Relaxed structures from a DFT study of an O vacancy holding one H in amorphous In-Zn oxide (In:Zn = 2:1)

They can include metastable forms and reference structures, such as a clean host or a free molecule. Learned potentials proposed many of the starting structures, and made any amorphous part.

A periodic cell (HIn48O95Zn24, charge +1), relaxed in r2SCAN:
168
Lattice="13.0018 0 0 0 13.0018 0 0 0 13.0018" pbc="T T T"
O 3.953 4.026 0.117
O 6.781 5.234 0.104
O 4.409 11.332 0.051
O 6.835 12.925 0.051
In 8.828 4.752 0.248
O 4.606 7.464 0.351
Zn 2.689 2.704 0.674
Zn 12.607 3.879 0.719
O 7.753 2.87 0.942
O 2.25 6.224 1.069
In 5.699 3.438 1.159
Zn 0.335 6.632 1.215
Zn 5.969 6.456 1.327
O 9.8 12.247 1.263
O 4.397 1.662 1.365
In 2.904 8.273 1.479
O 11.056 3.092 1.65
O 0.094 0.703 1.827
In 10.832 1.068 1.802
Zn 9.974 10.34 1.866
O 12.082 10.46 1.924
In 7.794 12.466 1.885
O 4.707 9.56 2.01
Zn 4.58 11.467 2.126
O 9.358 5.119 2.223
O 12.89 5.114 2.215
O 4.944 5.08 2.549
O 7.021 7.489 2.519
O 10.15 8.443 2.481
O 2.259 3.095 2.647
O 0.909 8.069 2.553
O 3.036 12.388 2.705
O 8.765 1.132 2.823
In 2.843 5.176 2.751
In 8.438 3.25 3.008
Zn 12.649 12.126 2.953
In 12.045 8.74 3.125
O 6.08 12.317 3.1
Zn 0.572 2.007 3.224
In 3.417 1.407 3.277
O 6.37 2.976 3.287
In 11.212 4.523 3.285
O 3.503 7.471 3.323
In 8.883 6.911 3.386
O 8.791 11.122 3.491
In 5.429 8.274 3.579
O 11.366 0.418 3.822
Zn 6.202 1.266 4.09
H 0.382 11.216 4.072
In 5.893 4.752 4.425
O 7.909 5.07 4.411
O 1.646 0.922 4.535
O 9.908 3.225 4.514
O 12.678 3.255 4.464
In 1.814 7.817 4.535
In 9.415 12.896 4.451
In 2.341 11.872 4.574
O 10.597 6.044 4.671
O 2.279 5.656 4.753
O 4.528 1.585 4.985
O 8.677 8.234 5.003
O 2.246 9.843 4.989
O 12.709 8.378 5.057
In 6.4 11.467 5.088
O 5.627 6.821 5.185
Zn 9.351 9.991 5.188
O 7.389 0.402 5.295
O 5.68 9.453 5.319
In 0.84 4.503 5.644
O 4.301 11.834 5.729
In 11.321 2.244 5.769
O 11.047 10.889 5.843
In 9.239 4.689 6.017
Zn 11.377 7.18 6.034
In 0.09 10.265 6.067
O 9.881 0.831 6.255
O 5.117 4.416 6.327
In 7.151 7.844 6.302
O 8.016 10.934 6.269
In 3.846 9.826 6.411
In 4.053 6.204 6.513
O 2.822 7.879 6.524
O 1.338 11.883 6.526
In 1.366 0.963 6.646
Zn 4.427 0.636 6.655
O 1.709 3.032 6.699
O 0.014 6.032 6.793
O 10.986 3.945 7.018
In 7.952 1.072 7.22
O 8.032 6.046 7.168
O 12.356 1.045 7.298
O 8.079 3.209 7.437
In 10.928 12.332 7.372
O 10.579 7.664 7.675
O 0.305 9.164 7.792
O 5.984 0.435 7.885
In 1.262 7.329 7.942
O 3.001 1.091 8.044
In 6.438 4.732 7.974
O 2.702 5.532 8.095
O 7.74 8.738 8.108
Zn 8.06 10.77 8.169
O 5.313 6.899 8.264
O 4.625 10.165 8.313
O 9.025 12.509 8.338
In 2.77 3.396 8.431
In 12.062 5.053 8.472
O 4.937 3.49 8.954
In 8.919 6.979 8.957
O 11.547 11.136 8.96
Zn 5.438 11.831 9.019
Zn 12.52 1.921 9.119
In 11.627 8.883 9.051
O 0.423 3.649 9.243
In 9.05 3.567 9.496
In 6.158 8.787 9.483
In 5.781 1.724 9.599
O 10.301 5.308 9.571
O 12.77 6.819 9.627
O 2.428 8.122 9.553
O 10.677 2.093 9.737
O 7.577 5.062 9.701
In 3.744 6.497 9.7
Zn 3.313 9.838 9.759
O 6.95 10.87 9.824
Zn 9.503 0.547 9.853
O 7.836 1.784 9.862
In 2.63 0.631 10.139
In 0.187 11.465 10.147
O 0.482 0.591 10.244
O 2.307 11.376 10.284
O 4.705 0.072 10.399
O 10.194 8.091 10.379
O 2.764 2.792 10.461
O 7.474 7.647 10.711
O 12.896 9.447 10.77
O 4.679 9.027 10.921
Zn 1.084 4.05 11.109
O 4.866 5.547 11.059
Zn 4.401 3.647 11.196
O 2.109 5.832 11.19
In 1.107 7.7 11.188
Zn 6.743 5.911 11.254
In 11.21 6.314 11.318
O 8.918 12.835 11.494
Zn 11.06 2.709 11.649
Zn 7.488 11.508 11.611
O 9.204 3.349 11.728
O 5.752 2.228 11.78
O 12.067 4.431 11.873
In 8.937 8.546 12.044
In 7.855 1.701 12.141
O 2.579 0.388 12.363
O 0.254 11.648 12.375
Zn 10.409 12.093 12.44
In 2.4 11.224 12.451
In 4.787 0.434 12.638
O 11.316 0.972 12.576
Zn 3.556 5.885 12.615
O 9.56 6.584 12.581
In 0.423 0.778 12.683
O 12.557 7.488 12.684
O 10.357 10.081 12.681
O 0.986 2.828 12.8
O 7.431 9.9 12.75
O 1.855 9.23 12.892
In 5.42 9.364 12.868
In 12.436 9.692 12.902

A periodic cell (HIn48O95Zn24, charge +1), relaxed in HSE06:
168
Lattice="13.0018 0 0 0 13.0018 0 0 0 13.0018" pbc="T T T"
O 4.392 11.339 0.049
O 3.955 4.016 0.142
O 6.775 5.249 0.098
O 6.82 12.931 0.058
In 8.801 4.769 0.248
O 4.606 7.468 0.344
Zn 2.672 2.706 0.693
Zn 12.593 3.87 0.719
O 7.709 2.878 0.944
O 2.261 6.222 1.099
In 5.68 3.439 1.199
Zn 0.348 6.646 1.229
Zn 5.969 6.465 1.326
O 9.773 12.251 1.256
O 4.393 1.654 1.381
In 2.917 8.266 1.479
O 11.067 3.065 1.684
O 0.12 0.703 1.813
In 10.848 1.049 1.782
Zn 9.976 10.341 1.869
O 12.08 10.444 1.891
In 7.788 12.499 1.885
O 4.724 9.559 1.987
Zn 4.579 11.465 2.13
O 9.352 5.105 2.219
O 12.846 5.122 2.194
O 7.02 7.471 2.547
O 10.177 8.442 2.505
O 4.932 5.083 2.572
O 0.924 8.085 2.556
O 2.254 3.085 2.661
O 8.766 1.15 2.807
In 2.837 5.158 2.756
O 3.049 12.378 2.753
Zn 12.669 12.107 2.916
In 8.448 3.256 2.999
In 12.071 8.76 3.121
O 6.095 12.312 3.097
In 3.4 1.394 3.287
Zn 0.547 1.989 3.255
O 6.395 3.015 3.314
In 11.21 4.514 3.29
O 3.521 7.51 3.332
In 8.902 6.918 3.383
O 8.814 11.143 3.488
In 5.439 8.294 3.576
O 11.366 0.37 3.755
H 0.42 11.181 4.033
Zn 6.204 1.298 4.104
In 5.915 4.809 4.423
O 7.921 5.113 4.417
In 9.431 12.921 4.416
O 9.896 3.237 4.526
O 12.661 3.254 4.508
In 1.831 7.824 4.532
O 1.646 0.921 4.553
In 2.323 11.867 4.6
O 2.204 5.672 4.689
O 10.604 6.032 4.674
O 4.522 1.58 4.975
O 8.709 8.239 5
O 12.721 8.384 5.045
O 2.243 9.843 5.038
In 6.391 11.489 5.083
O 5.649 6.864 5.213
Zn 9.341 10.022 5.173
O 7.403 0.409 5.277
O 5.68 9.483 5.285
In 0.856 4.503 5.651
O 4.296 11.833 5.737
In 11.29 2.302 5.832
O 11.066 10.88 5.863
In 9.241 4.724 6.006
Zn 11.406 7.174 6.032
In 0.091 10.246 6.088
O 9.902 0.823 6.222
O 5.148 4.466 6.32
In 7.202 7.843 6.29
O 7.992 10.94 6.259
In 3.872 9.819 6.396
O 2.838 7.86 6.52
O 1.278 11.902 6.511
In 1.345 0.974 6.65
In 4.132 6.258 6.594
Zn 4.427 0.634 6.656
O 1.708 3.041 6.717
O 0.029 6.01 6.817
O 10.945 3.984 7.048
In 7.964 1.058 7.189
O 8.031 6.037 7.183
O 12.344 1.073 7.304
O 8.087 3.176 7.443
In 10.949 12.337 7.358
O 10.597 7.638 7.686
O 0.305 9.12 7.785
O 6.002 0.435 7.878
In 1.281 7.308 7.942
O 2.982 1.079 8.031
In 6.474 4.661 7.961
O 2.736 5.527 8.106
O 7.742 8.732 8.093
Zn 8.063 10.778 8.155
O 5.298 6.938 8.325
O 4.617 10.159 8.296
O 9.05 12.529 8.314
In 2.806 3.389 8.416
In 12.045 5.072 8.492
O 4.952 3.445 8.907
O 11.584 11.13 8.93
In 8.93 6.981 8.954
Zn 5.432 11.823 9.01
Zn 12.51 1.925 9.14
In 11.642 8.866 9.051
O 0.384 3.663 9.255
In 9.051 3.564 9.521
In 6.167 8.78 9.471
In 5.784 1.703 9.596
O 10.286 5.315 9.593
O 12.769 6.816 9.642
O 2.42 8.103 9.562
O 7.559 5.014 9.694
In 3.732 6.491 9.729
Zn 3.316 9.819 9.742
O 10.659 2.099 9.752
O 6.954 10.867 9.8
Zn 9.465 0.558 9.853
O 7.822 1.8 9.899
In 2.627 0.629 10.13
In 0.193 11.462 10.143
O 0.49 0.58 10.237
O 2.302 11.363 10.274
O 4.691 0.069 10.382
O 2.766 2.79 10.43
O 10.204 8.091 10.376
O 7.495 7.622 10.666
O 12.897 9.448 10.765
O 4.701 9.04 10.908
Zn 1.068 4.056 11.102
O 4.849 5.515 11.056
Zn 4.386 3.623 11.217
O 2.102 5.845 11.213
Zn 6.726 5.898 11.227
In 1.098 7.702 11.191
In 11.205 6.316 11.332
O 8.896 12.844 11.498
Zn 7.48 11.501 11.604
Zn 11.039 2.707 11.664
O 5.723 2.201 11.766
O 9.187 3.348 11.76
O 12.048 4.437 11.884
In 8.931 8.536 12.018
In 7.822 1.712 12.148
O 2.578 0.375 12.345
In 2.4 11.211 12.425
O 0.264 11.637 12.363
Zn 10.379 12.092 12.439
In 4.772 0.433 12.641
O 11.33 0.961 12.581
Zn 3.554 5.873 12.63
O 9.554 6.59 12.58
In 0.431 0.768 12.681
O 12.56 7.5 12.685
O 7.411 9.865 12.699
O 10.342 10.074 12.669
O 0.98 2.819 12.789
O 1.885 9.222 12.885
In 5.4 9.371 12.857
In 12.415 9.692 12.877

A periodic cell (In48O96Zn24), relaxed in r2SCAN:
168
Lattice="13.0018 0 0 0 13.0018 0 0 0 13.0018" pbc="T T T"
O 4.4 11.325 0.009
O 6.809 12.942 0.046
O 3.922 4.027 0.103
O 6.774 5.267 0.091
In 8.816 4.778 0.248
O 4.612 7.442 0.314
Zn 2.657 2.717 0.691
Zn 12.603 3.896 0.697
O 7.729 2.912 0.936
O 2.206 6.209 1.02
In 5.668 3.442 1.156
Zn 5.985 6.483 1.345
Zn 0.296 6.687 1.252
O 9.756 12.155 1.314
O 4.351 1.668 1.355
In 2.901 8.258 1.434
O 11.027 3.114 1.612
Zn 10.042 10.246 1.691
O 12.098 10.551 1.698
O 0.063 0.748 1.797
In 10.795 1.084 1.78
O 4.712 9.544 1.95
In 7.747 12.461 1.893
Zn 4.54 11.445 2.103
O 12.869 5.123 2.192
O 9.356 5.17 2.22
O 4.96 5.062 2.51
O 0.95 8.12 2.517
O 7.026 7.514 2.558
O 2.965 12.366 2.597
O 8.769 1.157 2.748
O 2.245 3.095 2.664
In 2.853 5.198 2.723
O 10.295 8.591 2.661
Zn 12.604 12.169 2.879
In 8.415 3.275 3.008
O 5.986 12.409 3.044
Zn 0.559 2.014 3.22
O 3.534 7.334 3.214
In 12.255 9.102 3.219
In 3.357 1.337 3.265
O 6.355 2.972 3.279
In 11.204 4.528 3.271
In 8.938 6.976 3.386
In 5.371 8.314 3.58
O 8.491 11.237 3.645
O 11.328 0.45 3.811
Zn 6.099 1.274 4.082
O 0.295 10.851 4.07
In 5.877 4.759 4.406
O 7.897 5.052 4.402
In 2.266 11.671 4.42
In 9.372 12.979 4.443
O 1.569 0.786 4.477
O 9.912 3.203 4.492
O 12.682 3.271 4.452
In 1.902 7.881 4.489
O 2.953 9.719 4.52
O 10.569 6.009 4.685
O 2.321 5.662 4.768
O 4.434 1.641 4.979
O 8.713 8.236 5.033
In 6.531 11.47 4.986
O 12.826 8.322 5.113
O 5.586 6.83 5.16
Zn 9.3 10.014 5.217
O 7.368 0.499 5.27
O 5.845 9.444 5.309
In 0.896 4.479 5.637
O 4.462 11.863 5.676
In 11.351 2.227 5.75
O 10.949 10.9 5.898
In 9.235 4.67 6
Zn 11.423 7.163 5.982
In 12.959 10.302 6.113
O 9.867 0.866 6.27
O 5.094 4.431 6.306
In 7.14 7.836 6.268
In 3.97 9.899 6.34
O 8.052 11.03 6.344
In 4.007 6.225 6.465
O 2.798 7.96 6.508
O 1.547 11.682 6.478
Zn 4.46 0.595 6.61
In 1.418 0.811 6.586
O 1.673 2.93 6.66
O 0.016 5.985 6.786
O 10.966 3.9 7.022
O 8.013 6.036 7.137
O 12.398 0.952 7.245
In 7.925 1.083 7.213
O 8.058 3.213 7.449
In 10.837 12.347 7.399
O 10.598 7.619 7.638
O 0.287 9.199 7.818
O 5.981 0.456 7.902
In 6.411 4.737 7.949
In 1.234 7.351 7.878
O 3.005 1.037 8.012
O 2.671 5.502 8.025
O 7.726 8.722 8.094
O 5.28 6.888 8.239
Zn 8.027 10.784 8.205
O 4.644 10.164 8.292
In 2.759 3.349 8.367
O 8.981 12.562 8.391
In 12.047 5.04 8.45
O 4.913 3.484 8.92
In 8.904 6.966 8.91
O 11.516 11.127 8.943
In 11.601 8.86 9.029
Zn 5.434 11.836 9.012
Zn 12.519 1.899 9.052
O 0.41 3.629 9.204
In 6.125 8.767 9.447
In 9.034 3.574 9.49
O 2.413 8.086 9.51
In 5.767 1.736 9.604
O 10.286 5.304 9.554
In 3.707 6.438 9.648
O 12.751 6.807 9.607
O 10.685 2.101 9.729
O 7.558 5.072 9.678
Zn 3.29 9.807 9.69
O 6.934 10.86 9.842
Zn 9.489 0.584 9.896
O 7.817 1.814 9.905
In 2.622 0.612 10.107
In 0.186 11.45 10.087
O 0.472 0.581 10.193
O 2.305 11.361 10.222
O 10.161 8.075 10.337
O 4.7 0.074 10.395
O 2.745 2.774 10.413
O 7.433 7.642 10.692
O 12.896 9.426 10.716
O 4.651 9.029 10.887
O 4.842 5.525 11.025
Zn 1.069 4.022 11.069
O 2.101 5.796 11.142
Zn 4.353 3.634 11.186
Zn 6.713 5.903 11.237
In 1.106 7.666 11.154
In 11.199 6.31 11.297
O 8.9 12.852 11.527
Zn 11.05 2.71 11.642
Zn 7.461 11.526 11.621
O 9.201 3.367 11.73
O 5.718 2.24 11.785
O 12.063 4.426 11.844
In 8.893 8.543 11.982
In 7.827 1.728 12.154
O 2.561 0.373 12.322
O 0.262 11.649 12.289
In 2.401 11.206 12.393
Zn 10.38 12.085 12.463
In 4.756 0.437 12.639
O 11.286 0.951 12.581
Zn 3.54 5.884 12.589
O 9.562 6.61 12.576
O 12.553 7.475 12.648
O 10.334 10.06 12.592
In 0.409 0.763 12.654
O 7.417 9.898 12.739
O 0.97 2.816 12.776
O 1.867 9.205 12.816
In 5.404 9.352 12.825
In 12.445 9.675 12.809

A periodic cell (HIn48O95Zn24, net moment 1 μB), relaxed in r2SCAN:
168
Lattice="13.0018 0 0 0 13.0018 0 0 0 13.0018" pbc="T T T"
O 4.463 11.318 0.023
O 3.923 4.035 0.121
O 6.734 5.205 0.095
O 6.837 12.981 0.064
In 8.782 4.77 0.242
O 4.59 7.44 0.283
Zn 2.679 2.701 0.706
Zn 12.619 3.871 0.688
O 7.747 2.893 0.945
O 2.213 6.239 1.028
In 5.675 3.425 1.181
Zn 0.296 6.656 1.234
Zn 5.908 6.429 1.313
O 9.8 12.082 1.318
O 4.37 1.675 1.366
In 2.926 8.277 1.416
Zn 10.01 10.154 1.618
O 11.109 3.058 1.661
O 0.081 0.702 1.793
In 10.808 1.04 1.767
O 4.746 9.521 1.927
O 12.144 10.399 1.858
In 7.773 12.387 1.887
Zn 4.573 11.415 2.116
O 9.386 5.097 2.196
O 12.916 5.086 2.191
O 10.146 8.297 2.179
O 4.934 5.041 2.548
O 6.993 7.47 2.463
O 0.802 8.076 2.559
O 3.016 12.397 2.572
O 2.254 3.086 2.668
In 2.826 5.191 2.722
O 8.815 1.118 2.752
Zn 12.511 12.044 2.777
In 8.444 3.233 3.003
O 6.012 12.406 3.05
Zn 0.554 2.016 3.19
O 3.509 7.392 3.217
In 11.925 8.741 3.22
In 3.408 1.345 3.295
O 6.386 2.948 3.302
In 11.236 4.515 3.266
In 8.868 6.917 3.299
In 5.407 8.278 3.541
O 8.471 11.252 3.688
O 11.367 0.292 3.766
Zn 6.149 1.221 4.088
In 1.858 11.702 4.131
H 10.845 9.871 4.173
In 5.886 4.738 4.43
O 7.912 5.045 4.354
O 1.594 0.851 4.46
O 9.937 3.218 4.507
O 12.703 3.266 4.479
In 1.867 7.909 4.458
O 2.702 9.856 4.494
In 9.424 12.969 4.473
O 10.634 6.079 4.615
O 2.318 5.696 4.753
O 8.678 8.234 4.914
O 4.498 1.684 4.991
In 6.592 11.43 5.007
O 5.636 6.838 5.155
O 12.868 8.399 5.163
Zn 9.429 9.998 5.152
O 7.429 0.458 5.313
O 5.75 9.446 5.254
In 0.93 4.497 5.641
In 11.371 2.31 5.831
O 4.62 11.903 5.755
In 9.232 4.712 5.966
Zn 11.451 7.144 6
O 10.994 11.059 6.067
In 3.885 10.024 6.247
In 12.881 10.263 6.2
O 9.905 0.926 6.289
O 5.096 4.477 6.334
In 7.163 7.988 6.255
O 1.397 11.7 6.282
In 4.033 6.298 6.448
O 8.04 10.714 6.361
O 2.801 8.025 6.466
Zn 4.502 0.627 6.611
In 1.439 0.832 6.559
O 1.716 2.949 6.655
O 0.034 6.017 6.789
O 10.978 4.008 7.008
O 8.023 6.091 7.059
In 7.937 1.171 7.221
O 12.445 1.03 7.298
O 8.073 3.301 7.478
In 10.889 12.475 7.535
O 10.626 7.748 7.601
O 6.011 0.505 7.917
In 1.244 7.409 7.851
O 0.288 9.253 7.926
O 3.002 1.011 7.998
In 6.415 4.849 7.973
O 2.664 5.523 7.981
O 7.685 8.635 8.225
O 4.606 10.184 8.242
Zn 8.04 10.784 8.232
In 2.826 3.362 8.342
O 5.262 6.891 8.273
O 8.94 12.595 8.36
In 12.11 5.043 8.472
In 8.997 6.956 8.781
O 4.963 3.523 8.92
Zn 5.421 11.84 8.975
Zn 12.548 1.918 9.123
In 11.571 8.907 9.118
O 11.464 11.188 9.089
O 0.449 3.636 9.216
In 9.015 3.644 9.522
O 10.325 5.315 9.523
O 2.406 8.073 9.508
In 6.064 8.796 9.523
In 5.762 1.749 9.618
In 3.675 6.402 9.639
O 12.707 6.832 9.624
Zn 3.238 9.83 9.61
O 10.678 2.118 9.708
O 7.619 5.312 9.688
Zn 9.451 0.617 9.883
O 7.818 1.881 9.905
O 6.932 10.882 9.851
In 2.633 0.614 10.111
O 2.277 11.378 10.21
In 0.165 11.462 10.189
O 0.476 0.599 10.267
O 10.024 8.088 10.318
O 4.709 0.071 10.382
O 2.787 2.778 10.385
O 12.894 9.421 10.77
O 4.558 9.19 10.907
O 4.838 5.524 11.018
Zn 1.095 4.001 11.081
O 2.088 5.785 11.138
In 1.091 7.653 11.146
Zn 4.371 3.635 11.217
Zn 6.685 6.008 11.289
In 11.178 6.297 11.303
O 7.033 7.928 11.253
O 8.907 12.873 11.517
Zn 11.047 2.685 11.64
Zn 7.452 11.556 11.636
O 9.204 3.377 11.724
O 5.72 2.236 11.79
O 12.055 4.404 11.844
In 8.892 8.576 12.08
In 7.829 1.732 12.164
O 2.597 0.366 12.317
In 2.491 11.178 12.371
O 0.324 11.626 12.375
Zn 10.378 12.067 12.437
O 9.494 6.572 12.494
O 11.301 0.931 12.577
Zn 3.525 5.878 12.582
O 12.546 7.442 12.641
O 10.437 10.06 12.561
In 4.776 0.423 12.657
In 0.445 0.751 12.668
O 1.001 2.81 12.769
In 5.561 9.271 12.768
O 1.84 9.208 12.856
In 12.529 9.652 12.896
O 7.529 10.074 12.936

A periodic cell (HIn48O95Zn24, net moment 1 μB), relaxed in HSE06:
168
Lattice="13.0018 0 0 0 13.0018 0 0 0 13.0018" pbc="T T T"
O 4.392 11.338 0.034
O 6.806 12.943 0.05
O 3.923 4.03 0.139
O 6.748 5.264 0.069
In 8.762 4.779 0.24
O 4.575 7.479 0.309
Zn 2.656 2.71 0.716
Zn 12.613 3.882 0.714
O 7.676 2.902 0.943
O 2.217 6.24 1.076
In 5.644 3.432 1.213
Zn 5.921 6.461 1.304
Zn 0.296 6.686 1.271
O 9.756 12.085 1.311
O 4.351 1.67 1.38
In 2.886 8.275 1.462
Zn 10.02 10.155 1.644
O 11.154 3.032 1.728
O 0.088 0.693 1.777
In 10.812 1.029 1.759
O 12.148 10.379 1.787
In 7.755 12.482 1.892
O 4.712 9.562 1.962
O 9.364 5.069 2.199
O 12.863 5.119 2.202
O 10.184 8.29 2.241
Zn 4.546 11.46 2.162
O 6.991 7.466 2.504
O 4.921 5.063 2.552
O 0.831 8.107 2.591
O 2.981 12.402 2.633
O 8.822 1.161 2.727
O 2.226 3.094 2.673
In 2.821 5.187 2.747
Zn 12.516 12.018 2.731
In 8.436 3.247 3.01
O 5.998 12.454 3.042
Zn 0.5 2.003 3.21
In 11.954 8.799 3.234
In 3.35 1.356 3.304
O 6.39 3 3.322
In 11.221 4.511 3.292
In 8.893 6.922 3.301
O 3.518 7.433 3.256
In 5.412 8.3 3.546
O 8.439 11.281 3.615
O 11.332 0.231 3.702
Zn 6.107 1.27 4.099
H 10.905 10.061 4.064
In 1.829 11.716 4.189
In 5.901 4.797 4.414
O 7.915 5.109 4.381
In 9.405 12.969 4.437
O 1.56 0.87 4.485
O 9.905 3.238 4.532
O 12.672 3.265 4.528
In 1.871 7.9 4.499
O 10.621 6.054 4.648
O 2.645 9.87 4.617
O 2.265 5.694 4.725
O 8.73 8.253 4.91
O 4.447 1.67 4.984
In 6.609 11.465 4.974
Zn 9.454 10.028 5.122
O 5.638 6.862 5.166
O 12.849 8.39 5.16
O 5.809 9.463 5.237
O 7.43 0.517 5.261
In 0.923 4.494 5.653
O 4.666 11.885 5.78
In 11.322 2.35 5.883
In 9.226 4.745 5.984
Zn 11.448 7.136 6.033
O 11.045 10.97 6.111
O 9.929 0.883 6.24
In 7.216 7.902 6.206
In 12.932 10.229 6.229
O 5.121 4.5 6.308
In 3.952 10.001 6.25
O 8.152 10.958 6.277
O 1.33 11.755 6.306
In 4.092 6.315 6.518
O 2.824 7.98 6.484
Zn 4.492 0.619 6.613
In 1.403 0.868 6.576
O 1.714 2.973 6.69
O 0.047 5.993 6.817
O 10.928 4.024 7.056
O 8.025 6.078 7.133
In 7.958 1.125 7.178
O 12.415 1.059 7.307
O 8.084 3.233 7.455
In 10.913 12.446 7.494
O 10.618 7.662 7.664
O 6.03 0.509 7.905
In 6.441 4.74 7.943
In 1.288 7.348 7.889
O 0.332 9.179 7.915
O 2.978 0.999 7.994
O 2.712 5.524 8.027
O 7.718 8.729 8.06
Zn 8.075 10.806 8.145
O 4.6 10.171 8.247
O 5.281 6.898 8.293
In 2.834 3.365 8.356
O 8.999 12.624 8.356
In 12.053 5.081 8.495
O 4.948 3.469 8.884
In 8.908 6.996 8.913
Zn 5.431 11.845 8.945
O 11.535 11.165 9.038
Zn 12.539 1.928 9.138
In 11.62 8.87 9.088
O 0.388 3.667 9.238
In 6.134 8.801 9.421
In 9.036 3.598 9.52
O 2.431 8.067 9.544
In 5.775 1.733 9.61
O 10.281 5.327 9.578
O 12.753 6.812 9.632
O 10.669 2.117 9.741
O 7.559 5.075 9.667
In 3.715 6.43 9.673
Zn 3.298 9.808 9.676
O 6.954 10.885 9.767
Zn 9.437 0.613 9.907
O 7.809 1.86 9.95
In 2.635 0.612 10.107
O 2.296 11.354 10.25
In 0.191 11.455 10.171
O 0.491 0.587 10.252
O 4.699 0.07 10.366
O 2.77 2.775 10.377
O 10.17 8.079 10.352
O 7.452 7.655 10.643
O 12.923 9.42 10.764
O 4.694 9.089 10.878
O 4.832 5.51 11.039
Zn 1.072 4.029 11.081
Zn 4.349 3.624 11.227
O 2.102 5.801 11.173
Zn 6.703 5.929 11.21
In 1.097 7.651 11.156
In 11.189 6.299 11.327
O 8.88 12.854 11.53
Zn 7.449 11.517 11.581
Zn 11.029 2.704 11.662
O 5.688 2.212 11.778
O 9.186 3.356 11.769
O 12.04 4.421 11.88
In 8.9 8.526 11.986
In 7.792 1.731 12.168
O 2.578 0.375 12.317
In 2.411 11.212 12.409
O 0.278 11.639 12.352
O 9.513 6.577 12.53
Zn 10.35 12.061 12.452
O 11.29 0.939 12.588
Zn 3.526 5.883 12.614
O 12.566 7.451 12.648
O 10.377 10.042 12.574
In 4.754 0.434 12.653
In 0.422 0.767 12.657
O 7.41 9.878 12.687
O 0.984 2.814 12.768
In 5.39 9.38 12.832
In 12.476 9.642 12.845
O 1.869 9.224 12.875
